Relaxed structures from a DFT study of the aqueous equilibrium [Ru(H2O)6]³⁺ + C4H4O5²⁻ ⇌ [Ru(C4H4O5)(H2O)4]⁺ + 2 H2O; ligand, in any protonation state: L-malate

They can include metastable forms and fragments. Learned potentials proposed many of the starting structures.

A dissolved species (4 C, 12 H, 9 O and 1 Ru atoms, charge +1, doublet), relaxed in B3LYP-D4 in a continuum of water:
26
pbc="F F F"
Ru -0.094 -0.721 -1.16
O 1.05 -0.039 0.206
C 0.586 -0.25 1.527
C 0.846 0.98 2.389
C 0.056 2.208 2.017
O 0.26 3.211 2.865
O -0.702 2.32 1.063
C -0.885 -0.701 1.544
O -1.375 -1.028 0.39
O -1.522 -0.772 2.598
H 1.149 -1.088 1.981
H 0.643 0.758 3.448
H 1.914 1.245 2.334
O 0.573 -2.668 -0.923
O 1.288 -0.372 -2.757
O -1.462 -1.322 -2.666
O -0.777 1.242 -1.393
H -0.256 3.994 2.589
H -0.052 -3.266 -0.477
H 0.877 -3.127 -1.726
H 2.212 -0.574 -2.529
H 1.294 0.556 -3.05
H -2.03 -2.089 -2.481
H -1.111 -1.443 -3.564
H -0.796 1.662 -0.491
H -1.687 1.286 -1.733

A dissolved species (4 C, 14 H, 10 O and 1 Ru atoms, charge +1, doublet), relaxed in B3LYP-D4 in a continuum of water:
29
pbc="F F F"
Ru 1.644 -0.471 0.228
O -2.883 -0.249 0.578
C -2.614 0.894 -0.201
C -1.854 1.904 0.675
C -0.532 1.322 1.143
O 0.241 0.973 0.167
O -0.268 1.173 2.347
C -1.837 0.522 -1.466
O -1.71 1.537 -2.303
O -1.409 -0.599 -1.704
H -3.547 1.376 -0.543
H -2.48 2.167 1.536
H -1.657 2.814 0.089
O 1.459 -0.441 -1.881
O 3.127 0.753 0.16
O 0.014 -1.843 0.327
O 1.811 -0.419 2.325
O 2.906 -2.146 0.17
H 3.254 1.082 -0.746
H 1.628 -1.279 2.741
H 3.491 -2.25 0.941
H -0.394 -1.94 1.203
H 0.518 -0.558 -2.131
H -3.475 -0.845 0.094
H -1.204 1.265 -3.094
H 3.475 -2.221 -0.616
H -0.703 -1.558 -0.286
H 1.054 0.186 2.58
H 1.946 -1.15 -2.334

A dissolved species (4 C, 10 H, 8 O and 1 Ru atoms, charge +1, doublet), relaxed in B3LYP-D4 in a continuum of water:
23
pbc="F F F"
Ru 0.827 -0.532 0.07
O -0.067 0.13 -1.489
C -0.627 1.391 -1.18
C -1.955 1.238 -0.422
C -1.858 0.44 0.844
O -0.895 -0.276 1.166
O -2.907 0.516 1.622
C 0.388 2.194 -0.338
O 1.211 1.445 0.333
O 0.389 3.424 -0.305
H -0.832 1.943 -2.11
H -2.398 2.217 -0.188
H -2.68 0.709 -1.066
O 0.372 -2.577 -0.268
O 1.871 -1.165 1.809
O 2.626 -0.793 -0.967
H 0.791 -2.965 -1.055
H 2.913 -0.004 -1.46
H 1.514 -0.88 2.667
H 2.632 -1.524 -1.61
H -0.579 -2.765 -0.356
H 2.066 -2.114 1.889
H -2.802 -0.051 2.413

A dissolved species (4 C, 12 H, 9 O and 1 Ru atoms, charge +1, doublet), relaxed in B3LYP-D4 in a continuum of water:
26
pbc="F F F"
Ru 0.662 -1.04 -0.859
O 0.507 -0.031 0.951
C -0.83 -0.07 1.514
C -1.195 1.277 2.112
C -1.32 2.414 1.13
O -1.676 3.547 1.727
O -1.134 2.347 -0.075
C -1.822 -0.593 0.464
O -1.327 -1.169 -0.587
O -3.028 -0.5 0.679
H -0.837 -0.818 2.321
H -0.443 1.561 2.866
H -2.149 1.191 2.654
O 2.722 -0.712 -1.195
O 0.258 0.813 -1.814
O 0.61 -2.01 -2.723
O 0.998 -2.677 0.099
H 3.265 -0.64 -0.392
H 1.415 -1.925 -3.263
H 1.485 -3.312 -0.453
H 1.006 1.272 -2.228
H 0.438 -2.966 -2.658
H 3.168 -1.367 -1.761
H -1.746 4.265 1.068
H 1.158 -0.302 1.621
H -0.187 1.446 -1.198

A dissolved species (4 C, 12 H, 9 O and 1 Ru atoms, charge +1, doublet), relaxed in B3LYP-D4 in a continuum of water:
26
pbc="F F F"
Ru 0.089 0.029 1.401
O -0.89 0.516 -0.164
C -1.09 -0.538 -1.09
C -0.838 -0.063 -2.518
C 0.594 0.259 -2.859
O 1.55 0.21 -2.096
O 0.739 0.608 -4.132
C -0.28 -1.79 -0.718
O 0.299 -1.754 0.44
O -0.23 -2.766 -1.472
H -2.149 -0.857 -1.045
H -1.187 -0.819 -3.239
H -1.437 0.841 -2.713
O -1.58 -0.729 2.373
O 1.214 -0.514 3.127
O -0.136 1.963 2.296
O 1.837 0.663 0.51
H 1.675 0.818 -4.317
H -2.28 -0.087 2.585
H -2.013 -1.478 1.928
H 1.764 0.179 3.531
H 1.781 -1.299 3.041
H -0.507 1.954 3.195
H -0.722 2.546 1.783
H 2.017 1.612 0.625
H 1.779 0.498 -0.471

A dissolved species (4 C, 10 H, 8 O and 1 Ru atoms, charge +1, doublet), relaxed in B3LYP-D4 in a continuum of water:
23
pbc="F F F"
Ru -0.872 0.36 0.284
O -0.22 -0.011 -1.478
C 0.603 -1.159 -1.417
C 2.012 -0.806 -0.917
C 2.044 -0.125 0.42
O 1.059 0.369 0.994
O 3.23 -0.046 0.966
C -0.06 -2.197 -0.485
O -0.842 -1.668 0.407
O 0.16 -3.404 -0.584
H 0.703 -1.597 -2.422
H 2.657 -1.697 -0.872
H 2.485 -0.109 -1.63
O -0.856 2.472 0.086
O -2.864 0.337 -0.358
O -1.623 0.658 2.249
H 3.195 0.436 1.818
H -1.554 2.835 -0.486
H -0.02 2.833 -0.257
H -3.113 -0.48 -0.825
H -3.116 1.068 -0.949
H -1.956 1.545 2.47
H -1.05 0.385 2.985

A dissolved species (4 C, 14 H, 10 O and 1 Ru atoms, charge +1, doublet), relaxed in B3LYP-D4 in a continuum of water:
29
pbc="F F F"
Ru 1.277 -0.614 -1.049
O -1.535 2.158 2.02
C -0.741 1.017 2.358
C -1.661 -0.204 2.349
C -2.146 -0.571 0.965
O -2.485 0.444 0.159
O -2.239 -1.714 0.548
C 0.411 0.901 1.34
O 0.515 -0.252 0.785
O 1.095 1.902 1.08
H -0.304 1.137 3.363
H -2.542 0.018 2.974
H -1.154 -1.076 2.778
O 2.806 -1.555 -0.368
O 0.124 -2.381 -0.943
O -0.38 0.467 -1.853
O 2.437 1.139 -1.068
O 1.861 -1.021 -3.024
H 2.021 -0.242 -3.585
H -0.196 1.396 -2.07
H 2.533 -2.397 0.033
H 2.074 1.657 -0.295
H -0.105 -2.756 -1.81
H -0.951 2.918 1.857
H -0.73 -2.239 -0.478
H 2.296 1.685 -1.86
H -1.187 0.472 -1.298
H -2.356 1.312 0.619
H 1.263 -1.601 -3.527

A dissolved species (4 C, 12 H, 9 O and 1 Ru atoms, charge +1, doublet), relaxed in B3LYP-D4 in a continuum of water:
26
pbc="F F F"
Ru -0.383 1.328 0.018
O 0.843 0.044 0.725
C 1.498 -0.748 -0.25
C 1.53 -2.214 0.171
C 0.204 -2.929 0.158
O -0.885 -2.432 -0.098
O 0.326 -4.218 0.454
C 0.905 -0.539 -1.653
O 0.049 0.427 -1.757
O 1.263 -1.235 -2.608
H 2.552 -0.418 -0.33
H 2.219 -2.782 -0.474
H 1.94 -2.292 1.191
O 1.137 2.694 -0.35
O -0.745 2.233 1.926
O -1.925 -0.013 0.271
O -1.769 2.735 -0.777
H -1.687 2.323 2.152
H -1.577 -0.937 0.125
H -2.517 2.989 -0.211
H 1.393 2.782 -1.286
H -0.353 1.729 2.66
H -2.142 2.525 -1.65
H 0.997 3.595 -0.011
H -2.321 -0.001 1.159
H -0.551 -4.648 0.446

A dissolved species with 12 outer waters (4 C, 36 H, 21 O and 1 Ru atoms, charge +1, doublet), relaxed in B3LYP-D4 in a continuum of water:
62
pbc="F F F"
Ru 0.635 0.939 -0.307
O 2.036 -0.199 0.412
C 2.787 -0.913 -0.555
C 3.028 -2.354 -0.107
C 1.776 -3.138 0.209
O 0.685 -2.934 -0.331
O 1.971 -4.079 1.099
C 2.171 -0.802 -1.956
O 1.21 0.062 -2.067
O 2.606 -1.454 -2.908
H 3.785 -0.443 -0.66
H 3.56 -2.9 -0.904
H 3.683 -2.367 0.774
O 1.972 2.465 -0.645
O 0.06 1.801 1.578
O -0.7 -0.62 -0.116
O -0.862 2.167 -1.105
H -0.865 2.154 1.517
H -0.227 -1.467 -0.303
H -1.554 2.442 -0.454
H 1.928 2.846 -1.574
H 0.04 1.177 2.356
H -1.319 1.921 -1.955
H 1.896 3.207 0.013
H -1.167 -0.748 0.771
H 1.13 -4.607 1.348
O -0.082 -5.452 1.897
H -0.848 -4.85 1.711
H -0.038 -5.534 2.862
O 0.483 1.305 -4.316
H 0.786 0.714 -3.578
H 0.796 0.898 -5.137
O 1.63 4.086 1.453
H 1.068 4.867 1.336
H 1.019 3.371 1.74
O -2.058 1.504 -3.409
H -1.216 1.414 -3.923
H -2.54 2.243 -3.811
O -2.054 -1.048 2.066
H -2.83 -0.482 1.858
H -1.528 -0.611 2.774
O -2.432 2.656 1.008
H -3.125 1.945 1.019
H -2.865 3.488 1.25
O -0.137 0.112 3.638
H 0.72 -0.389 3.52
H -0.118 0.494 4.528
O 1.846 3.397 -3.12
H 1.354 2.725 -3.65
H 1.303 4.199 -3.16
O -3.095 -0.404 -1.57
H -2.222 -0.565 -1.154
H -2.892 0.25 -2.269
O -4.011 0.487 0.848
H -3.822 0.191 -0.081
H -4.974 0.476 0.952
O -1.818 -3.631 0.913
H -1.96 -2.803 1.419
H -1.034 -3.433 0.362
O 2.156 -1.037 2.964
H 2.137 -0.734 2.016
H 2.137 -2.005 2.919

A dissolved species (12 H, 6 O and 1 Ru atoms, charge +3, doublet), relaxed in B3LYP-D4 in a continuum of water:
19
pbc="F F F"
Ru 0.008 0.014 0.012
O -1.845 -0.761 -0.25
O -0.44 1.508 -1.375
O 1.864 0.779 0.285
O -0.674 1.243 1.472
O 0.69 -1.204 -1.457
O 0.463 -1.467 1.41
H -1.3 1.946 1.216
H 0.281 2.145 -1.534
H 0.013 -2.317 1.25
H 2.55 0.184 0.642
H 1.319 -1.908 -1.213
H -2.226 -1.28 0.482
H -2.543 -0.178 -0.602
H 0.261 -1.231 2.333
H 1.008 -0.789 -2.28
H -0.993 0.844 2.303
H 2.261 1.295 -0.441
H -0.696 1.175 -2.254

A dissolved species (12 H, 6 O and 1 Ru atoms, charge +3, doublet), relaxed in B3LYP-D4 in a continuum of water:
19
pbc="F F F"
Ru 0.057 -0.033 -0.008
O -0.184 1.978 0.063
O 0.322 -0.106 2.062
O -1.937 -0.317 0.197
O 2.052 0.254 -0.22
O 0.3 -2.044 -0.062
O -0.103 -0.024 -2.09
H -0.533 2.366 0.887
H -0.621 2.421 -0.687
H 0.564 0.747 2.466
H -0.456 -0.423 2.557
H -2.354 -0.069 1.044
H -2.518 -0.014 -0.525
H 2.637 -0.061 0.493
H 2.456 0.009 -1.073
H 0.653 -2.443 -0.879
H 0.744 -2.467 0.696
H -0.291 0.849 -2.479
H -0.787 -0.622 -2.442

A dissolved species (12 H, 6 O and 1 Ru atoms, charge +3, doublet), relaxed in B3LYP-D4 in a continuum of water:
19
pbc="F F F"
Ru -0.009 -0.075 -0.021
O 0.097 1.932 0.253
O -1.922 0.121 -0.827
O 0.813 0.087 -1.864
O -0.834 -0.283 1.818
O -0.118 -2.084 -0.296
O 1.906 -0.275 0.779
H 0.976 2.328 0.398
H -0.389 2.503 -0.37
H -2.331 0.994 -0.683
H -1.973 -0.039 -1.787
H 0.373 0.663 -2.517
H 1.774 0.242 -1.921
H -1.666 0.191 2
H -0.25 -0.175 2.592
H -0.998 -2.467 -0.465
H 0.34 -2.66 0.344
H 2.032 0.193 1.625
H 2.181 -1.196 0.943

A dissolved species (12 H, 6 O and 1 Ru atoms, charge +3, doublet), relaxed in B3LYP-D4 in a continuum of water:
19
pbc="F F F"
Ru 0 0.001 0.002
O 1.353 0.391 1.458
O -1.494 0.102 1.368
O -0.266 2.038 -0.373
O -1.354 -0.394 -1.452
O 1.493 -0.093 -1.365
O 0.266 -2.035 0.38
H 1.452 -0.263 2.175
H 0.042 2.621 0.345
H -1.443 0.247 -2.182
H 0.014 -2.616 -0.36
H 2.142 -0.816 -1.277
H -2.142 0.825 1.274
H 1.983 0.727 -1.563
H 1.361 1.28 1.859
H -1.986 -0.715 1.572
H 0.176 2.358 -1.18
H -0.223 -2.368 1.155
H -1.372 -1.29 -1.836

A dissolved species (12 H, 6 O and 1 Ru atoms, charge +3, doublet), relaxed in B3LYP-D4 in a continuum of water:
19
pbc="F F F"
Ru 0 -0.001 0.001
O -0.88 1.851 -0.392
O -1.348 -0.281 1.487
O 0.883 -1.852 0.393
O 1.258 0.837 1.348
O -1.258 -0.84 -1.347
O 1.345 0.283 -1.486
H 0.673 -2.212 1.274
H -2.183 0.22 1.444
H 1.536 1.2 -1.757
H -0.666 2.212 -1.272
H -1.455 -1.791 -1.261
H 2.088 0.368 1.554
H 0.647 -2.553 -0.241
H -1.559 -1.198 1.744
H 1.462 1.786 1.255
H -0.642 2.55 0.244
H -2.092 -0.376 -1.549
H 2.189 -0.202 -1.44

A dissolved species (12 H, 6 O and 1 Ru atoms, charge +3, doublet), relaxed in B3LYP-D4 in a continuum of water:
19
pbc="F F F"
Ru 0 -0.001 -0.002
O 1.1 1.568 0.658
O 1.11 -1.329 1.165
O 1.278 -0.243 -1.556
O -1.278 0.241 1.552
O -1.111 1.324 -1.17
O -1.098 -1.572 -0.66
H 0.691 2.453 0.64
H 1.575 1.475 1.505
H 1.74 -1.875 0.659
H 1.635 -0.905 1.868
H 1.332 0.479 -2.211
H 2.186 -0.537 -1.358
H -1.336 -0.48 2.207
H -2.185 0.538 1.351
H -1.705 1.905 -0.66
H -1.674 0.895 -1.839
H -1.576 -1.48 -1.506
H -0.688 -2.456 -0.642

A dissolved species (12 H, 6 O and 1 Ru atoms, charge +3, doublet), relaxed in B3LYP-D4 in a continuum of water:
19
pbc="F F F"
Ru 0 0 0
O 1.214 1.196 -1.103
O 0.444 -1.564 -1.232
O -1.215 -1.196 1.101
O -1.587 0.613 -1.191
O 1.587 -0.614 1.191
O -0.443 1.564 1.231
H 0.667 -2.413 -0.807
H -0.668 2.413 0.807
H -1.723 0.081 -1.996
H 2.035 0.807 -1.457
H -0.804 -1.726 1.81
H 2.452 -0.634 0.742
H 0.803 1.724 -1.813
H -0.176 -1.754 -1.96
H -2.45 0.641 -0.739
H -2.036 -0.807 1.456
H 1.717 -0.088 2.001
H 0.18 1.755 1.957

A dissolved species with 12 outer waters (36 H, 18 O and 1 Ru atoms, charge +3, doublet), relaxed in B3LYP-D4 in a continuum of water:
55
pbc="F F F"
Ru 0.091 0.455 0.654
O 0.921 1.095 2.409
O -1.759 0.893 1.381
O 0.194 2.428 -0.054
O -0.713 -0.154 -1.081
O 1.966 0.032 -0.033
O -0.057 -1.494 1.445
H 1.352 0.367 2.946
H 0.868 2.939 0.454
H -1.186 0.501 -1.672
H 0.264 -2.232 0.851
H 2.06 -0.71 -0.702
H -2.303 1.516 0.797
H 2.501 0.806 -0.358
H 1.541 1.861 2.296
H -2.296 0.077 1.57
H 0.45 2.51 -1.008
H -1.007 -1.695 1.654
H -1.077 -1.077 -1.208
O -2.697 -1.545 1.908
H -3.271 -1.999 1.272
H -3.054 -1.75 2.811
O -3.15 2.422 -0.214
H -3.053 3.366 -0.014
H -2.721 2.293 -1.092
O 2.209 -1.922 -1.79
H 1.589 -1.875 -2.567
H 3.094 -2.089 -2.148
O 2.282 3.207 1.509
H 2.93 2.964 0.81
H 2.579 4.042 1.901
O -1.829 1.732 -2.542
H -2.294 1.517 -3.366
H -0.999 2.196 -2.797
O -1.42 -2.631 -1.609
H -2.303 -3.003 -1.469
H -0.795 -3.152 -1.053
O 0.725 -3.457 -0.146
H 1.418 -3.067 -0.736
H 1.087 -4.277 0.223
O 1.67 -1.12 3.618
H 2.568 -1.44 3.442
H 1.105 -1.543 2.936
O -3.564 -2.026 4.425
H -3.376 -2.93 4.726
H -4.521 -1.923 4.546
O 3.456 2.152 -0.738
H 4.391 1.982 -0.934
H 3.108 2.621 -1.516
O 0.316 -1.946 -3.722
H 0.07 -1.067 -4.049
H -0.424 -2.213 -3.136
O 0.731 2.702 -2.694
H 0.997 3.581 -3.007
H 1.337 2.078 -3.127

A dissolved species (4 C, 4 H and 5 O atoms, charge -2, singlet), relaxed in B3LYP-D4 in a continuum of water:
13
pbc="F F F"
O 1.623 0.418 -0.013
C 0.477 -0.426 0.089
C -0.807 0.401 0.043
C -0.925 1.432 1.176
O -1.404 2.565 0.883
O -0.571 1.081 2.336
C 0.509 -1.484 -1.037
O -0.385 -2.367 -1.036
O 1.448 -1.376 -1.876
H 0.521 -0.972 1.048
H -0.894 0.907 -0.931
H -1.669 -0.28 0.14
H 2.077 0.102 -0.821

A dissolved species with 12 outer waters (4 C, 28 H and 17 O atoms, charge -2, singlet), relaxed in B3LYP-D4 in a continuum of water:
49
pbc="F F F"
O 1.491 -0.984 0.281
C 0.481 -1.914 -0.089
C -0.844 -1.212 -0.445
C -1.309 -0.295 0.676
O -1.1 0.951 0.547
O -1.859 -0.806 1.69
C 0.937 -2.743 -1.304
O 0.384 -3.848 -1.502
O 1.825 -2.206 -2.035
H 0.322 -2.59 0.763
H -0.712 -0.627 -1.365
H -1.607 -1.984 -0.618
H 2.015 -0.804 -0.521
O 2.438 0.867 2.186
H 2.055 0.142 1.649
H 2.702 1.533 1.508
O -2.274 -3.496 1.902
H -2.92 -3.582 2.617
H -2.124 -2.521 1.814
O 2.867 2.741 0.194
H 2.057 2.518 -0.338
H 3.613 2.562 -0.399
O 0.065 2.238 2.719
H -0.401 1.885 1.928
H 0.934 1.777 2.675
O -2.046 0.841 3.889
H -2.072 0.225 3.115
H -1.225 1.353 3.711
O 2.898 -3.223 -4.311
H 3.799 -3.507 -4.095
H 2.53 -2.869 -3.46
O 0.606 2.114 -1.186
H 0.003 1.602 -0.586
H 0.841 1.493 -1.914
O -3.008 2.928 0.598
H -3.292 3.029 1.535
H -2.386 2.166 0.623
O -3.778 2.885 3.289
H -3.182 2.136 3.554
H -3.482 3.637 3.823
O 1.314 0.296 -3.166
H 2.123 0.543 -3.64
H 1.516 -0.577 -2.759
O 0.916 -5.208 -3.846
H 0.695 -4.753 -2.997
H 1.649 -4.655 -4.188
O -1.136 4.358 -0.98
H -0.509 3.624 -1.154
H -1.809 3.959 -0.387

A dissolved species (4 C, 12 H, 9 O and 1 Ru atoms, charge +1, doublet), relaxed in B3LYP-D4 in a continuum of water:
26
pbc="F F F"
Ru 1.274 0.257 0.396
O 0.105 -0.925 -0.547
C -0.77 -0.288 -1.46
C -2.177 -0.869 -1.357
C -2.911 -0.579 -0.074
O -2.484 0.062 0.877
O -4.137 -1.092 -0.071
C -0.737 1.243 -1.313
O 0.193 1.706 -0.54
O -1.529 1.961 -1.929
H -0.421 -0.484 -2.492
H -2.129 -1.964 -1.473
H -2.804 -0.505 -2.186
O 2.625 0.309 -1.181
O 2.557 1.577 1.466
O 2.302 -1.346 1.379
O -0.066 0.327 1.958
H 2.595 1.12 -1.719
H 0.042 -0.389 2.607
H 2.135 -2.21 0.963
H 2.283 2.509 1.508
H 2.799 1.321 2.372
H 3.559 0.155 -0.957
H 3.27 -1.255 1.402
H -0.991 0.25 1.596
H -4.582 -0.89 0.775

A dissolved species (4 C, 10 H, 8 O and 1 Ru atoms, charge +1, doublet), relaxed in B3LYP-D4 in a continuum of water:
23
pbc="F F F"
Ru 0.76 -0.568 -0.116
O -0.966 -0.791 -0.915
C -1.509 0.488 -1.171
C -2.118 1.099 0.101
C -1.164 1.213 1.253
O -0.06 0.648 1.326
O -1.59 1.954 2.244
C -0.392 1.398 -1.729
O 0.801 1.041 -1.356
O -0.631 2.372 -2.441
H -2.31 0.409 -1.922
H -2.55 2.091 -0.098
H -2.946 0.457 0.449
O 2.706 -0.249 0.67
O 1.607 -1.823 -1.571
O 0.637 -2.263 1.153
H 1.857 -1.361 -2.391
H 2.844 0.562 1.188
H -0.123 -2.254 1.761
H -0.948 1.962 2.983
H 0.585 -3.113 0.682
H 3.105 -0.974 1.18
H 2.405 -2.298 -1.28

A dissolved species (4 C, 14 H, 10 O and 1 Ru atoms, charge +1, doublet), relaxed in B3LYP-D4 in a continuum of water:
29
pbc="F F F"
Ru -0.173 1.192 -1.318
O -1.615 -0.646 2.266
C -0.736 -1.744 2.231
C -0.731 -2.479 0.87
C -0.264 -1.603 -0.277
O -0.809 -0.426 -0.291
O 0.577 -2 -1.1
C 0.687 -1.316 2.602
O 1.138 -0.196 2.427
O 1.395 -2.307 3.121
H -1.065 -2.462 2.996
H -0.105 -3.378 0.924
H -1.767 -2.793 0.662
O 1.278 1.429 0.228
O 1.166 0.108 -2.507
O -1.589 2.232 -0.133
O -1.533 1.027 -2.665
O 0.588 2.96 -2.144
H 1.11 -0.812 -2.109
H 1.113 0.883 1.035
H -0.041 3.699 -2.225
H -1.142 0.756 -3.513
H -2.334 2.579 -0.656
H -1.52 -0.176 1.412
H 2.187 1.225 -0.046
H -1.229 2.999 0.345
H 2.089 0.399 -2.416
H 2.312 -2.017 3.295
H 1.014 2.867 -3.014

A dissolved species (4 C, 12 H, 9 O and 1 Ru atoms, charge +1, doublet), relaxed in B3LYP-D4 in a continuum of water:
26
pbc="F F F"
Ru -0.334 -1.238 -0.434
O 0.778 0.312 -0.556
C 1.183 0.847 0.691
C 1.075 2.369 0.689
C -0.326 2.925 0.635
O -1.355 2.267 0.586
O -0.433 4.252 0.657
C 0.435 0.194 1.866
O -0.284 -0.839 1.562
O 0.557 0.622 3.018
H 2.25 0.604 0.86
H 1.63 2.771 -0.175
H 1.564 2.785 1.585
O -2.003 -0.04 -0.585
O -1.635 -2.913 -0.284
O -0.369 -1.526 -2.556
O 1.302 -2.488 -0.18
H 1.437 -2.812 0.728
H -1.529 -3.483 0.496
H -2.273 0.155 -1.499
H 0.36 -1.07 -3.01
H 1.361 -3.261 -0.767
H -1.816 0.835 -0.146
H 0.436 4.691 0.708
H -1.705 -3.505 -1.052
H -0.306 -2.455 -2.839

A dissolved species (4 C, 12 H, 9 O and 1 Ru atoms, charge +1, doublet), relaxed in B3LYP-D4 in a continuum of water:
26
pbc="F F F"
Ru -0.94 0.002 -0.986
O 0.908 0.218 -0.547
C 1.441 -0.798 0.284
C 2.323 -0.2 1.376
C 1.606 0.6 2.432
O 0.409 0.855 2.461
O 2.428 1.017 3.389
C 0.342 -1.721 0.837
O -0.833 -1.556 0.32
O 0.597 -2.579 1.688
H 2.091 -1.456 -0.324
H 3.077 0.459 0.915
H 2.889 -0.993 1.888
O -3.007 -0.226 -1.446
O -1.447 1.229 0.589
O -0.502 -1.315 -2.531
O -0.961 1.699 -2.293
H -0.945 -1.148 -3.382
H -1.417 1.552 -3.14
H -3.521 -0.794 -0.847
H -0.779 1.113 1.32
H -3.525 0.587 -1.567
H -0.068 2.001 -2.532
H -0.64 -2.255 -2.321
H 1.932 1.535 4.053
H -1.458 2.175 0.365

A dissolved species (4 C, 14 H, 10 O and 1 Ru atoms, charge +1, doublet), relaxed in B3LYP-D4 in a continuum of water:
29
pbc="F F F"
Ru -0.978 -1.187 -0.482
O 3.675 1.017 0.956
C 2.275 1.074 1.097
C 1.705 2.339 0.4
C 0.223 2.512 0.604
O -0.107 2.774 1.865
O -0.616 2.425 -0.285
C 1.605 -0.164 0.502
O 0.342 -0.217 0.72
O 2.271 -0.968 -0.173
H 2.032 1.116 2.17
H 1.908 2.292 -0.678
H 2.221 3.211 0.83
O -0.471 -0.109 -1.985
O -2.443 -2.187 -1.63
O 0.422 -2.632 -1.045
O -1.534 -2.428 1.158
O -2.336 0.277 0.18
H -0.404 0.824 -1.708
H 0.406 -2.844 -1.994
H -1.973 -3.27 0.948
H -2.081 -2.774 -2.317
H -3.172 0.296 -0.316
H 3.873 0.387 0.24
H -3.069 -1.599 -2.088
H -1.938 1.173 0.076
H 1.294 -2.18 -0.858
H -1.077 2.854 1.948
H -2.055 -2.013 1.867

A dissolved species (4 C, 12 H, 9 O and 1 Ru atoms, charge +1, doublet), relaxed in B3LYP-D4 in a continuum of water:
26
pbc="F F F"
Ru -0.742 -1.274 0.377
O -0.315 0.163 -1.068
C 1.107 0.359 -1.271
C 1.428 1.837 -1.412
C 1.214 2.668 -0.173
O 1.518 3.945 -0.372
O 0.822 2.254 0.908
C 1.895 -0.352 -0.162
O 1.247 -1.193 0.587
O 3.101 -0.147 -0.052
H 1.392 -0.147 -2.206
H 2.478 1.957 -1.72
H 0.823 2.269 -2.226
O -0.918 0.351 1.715
O -0.683 -2.644 -0.974
O -2.881 -1.287 0.284
O -1.008 -2.659 1.936
H -0.841 0.155 2.663
H -0.486 -3.473 1.829
H -1.066 -3.475 -0.646
H -3.223 -1.469 -0.609
H -0.756 0.025 -1.925
H -1.932 -2.952 2.029
H -0.271 1.067 1.5
H 1.371 4.458 0.446
H -3.274 -0.434 0.541

A dissolved species with 12 outer waters (4 C, 36 H, 21 O and 1 Ru atoms, charge +1, doublet), relaxed in B3LYP-D4 in a continuum of water:
62
pbc="F F F"
Ru 0.636 0.083 -0.358
O -0.617 -1.003 -1.356
C -1.589 -0.3 -2.104
C -2.969 -0.935 -1.906
C -3.331 -1.131 -0.451
O -3.158 -0.259 0.406
O -3.855 -2.302 -0.192
C -1.532 1.206 -1.819
O -0.54 1.593 -1.083
O -2.349 1.989 -2.32
H -1.352 -0.378 -3.183
H -3.002 -1.905 -2.418
H -3.739 -0.291 -2.361
O 1.874 0.221 -2.003
O 1.953 1.234 0.834
O 1.772 -1.598 0.351
O -0.608 0.108 1.27
H 2.163 1.15 -2.247
H -0.521 -0.592 1.988
H 1.281 -2.427 0.115
H 1.672 2.179 1.038
H 2.127 0.773 1.692
H 2.704 -0.303 -1.876
H 2.648 -1.625 -0.107
H -1.55 0.105 0.985
H -4.071 -2.461 0.798
O 4.041 -1.072 -1.061
H 4.417 -0.186 -0.824
H 4.743 -1.577 -1.498
O -3.194 -0.694 3.28
H -2.252 -0.908 3.427
H -3.233 -0.412 2.344
O -0.912 -3.97 2.151
H -0.641 -3.837 1.211
H -0.39 -4.726 2.461
O 2.221 -0.587 2.879
H 3.075 -0.754 3.307
H 2.194 -1.179 2.095
O -0.438 -1.559 3.275
H -0.515 -2.486 2.926
H 0.508 -1.395 3.458
O 4.456 1.557 -0.431
H 3.654 1.476 0.13
H 4.104 2.004 -1.226
O 0.667 3.968 -1.39
H -0.019 4.503 -1.844
H 0.203 3.101 -1.273
O -4.396 -2.9 2.269
H -3.905 -3.711 2.476
H -3.962 -2.186 2.804
O -1.708 4.693 -2.664
H -1.978 3.759 -2.495
H -2.339 5.23 -2.16
O -0.08 -3.41 -0.402
H 0.055 -4.101 -1.068
H -0.468 -2.629 -0.877
O 1.245 3.735 1.261
H 1.051 4.026 0.336
H 1.995 4.275 1.552
O 2.769 2.661 -2.502
H 2.05 3.272 -2.194
H 2.935 2.887 -3.43
